Relaxed surfaces of Sr2SiO4 (P21/c)

Miller indices refer to the conventional cell with roughly a = 5.7 Å, b = 7.1 Å, c = 11.0 Å, beta = 117.9°. A slab's termination, or an adsorbate's site, needn't be the most stable one. Unless it was free, the lattice is the bulk crystal's, which may come from another functional.

A (100) slab (48 O, 12 Si and 24 Sr atoms), relaxed in r2SCAN:
84
Lattice="7.0886 0 0 0 11.0073 0 0 0 30.1514" pbc="T T F"
Sr 6.723 3.09 7.962
Sr 3.91 8.594 7.962
O 6.355 0.89 8.431
O 4.278 6.393 8.431
O 6.87 5.451 8.615
O 3.763 10.955 8.615
O 4.762 3.913 8.987
O 5.871 9.417 8.987
O 1.687 2.848 9.194
Si 5.342 5.431 9.198
O 1.857 8.351 9.194
Si 5.291 10.935 9.198
Sr 1.442 0.017 9.29
Sr 2.102 5.521 9.29
O 5.301 0.277 10.811
Si 1.453 2.818 10.8
O 5.332 5.781 10.811
Si 2.091 8.322 10.8
Sr 4.547 2.723 11.004
Sr 6.086 8.227 11.004
O 6.963 2.858 11.139
O 3.669 8.362 11.139
O 2.145 1.484 11.473
O 2.225 4.106 11.491
O 1.399 6.987 11.473
O 1.319 9.61 11.491
Sr 7.055 5.032 12.472
Sr 3.578 10.535 12.472
Sr 7.04 0.576 12.665
Sr 3.593 6.08 12.665
O 4.784 3.999 13.411
O 5.849 9.503 13.411
O 4.787 1.426 13.794
O 5.846 6.93 13.794
O 0.014 2.818 14.02
O 3.53 8.321 14.02
Sr 2.401 2.865 14.097
Sr 1.144 8.368 14.097
O 1.885 0.036 14.266
Si 5.508 2.824 14.296
O 1.659 5.539 14.266
Si 5.125 8.328 14.296
Si 1.581 0.237 15.856
O 5.203 3.025 15.885
Si 1.964 5.74 15.856
O 5.43 8.529 15.885
Sr 4.688 0.196 16.054
O 7.074 0.243 16.132
O 3.558 5.747 16.132
Sr 5.945 5.7 16.054
O 2.302 1.635 16.357
O 1.242 7.138 16.357
O 1.24 4.565 16.74
O 2.304 10.069 16.74
Sr 0.049 2.485 17.486
Sr 3.496 7.989 17.486
Sr 3.51 3.533 17.679
Sr 0.034 9.036 17.679
O 4.944 1.577 18.678
O 5.769 4.458 18.661
O 5.689 7.081 18.678
O 4.864 9.962 18.661
O 0.125 0.203 19.012
O 3.419 5.706 19.012
Sr 2.541 0.338 19.148
Sr 1.003 5.842 19.148
O 1.788 2.784 19.34
O 1.757 8.287 19.34
Si 5.635 0.243 19.351
Si 4.998 5.747 19.351
Sr 5.647 3.044 20.861
Sr 4.986 8.548 20.861
O 5.402 0.213 20.957
Si 1.797 3.134 20.954
O 5.231 5.717 20.957
Si 1.747 8.637 20.954
O 1.218 4.651 21.164
O 2.326 10.155 21.164
O 3.325 3.114 21.537
O 0.219 8.617 21.537
O 0.734 2.171 21.72
O 2.811 7.675 21.72
Sr 3.179 5.474 22.19
Sr 0.366 10.978 22.19
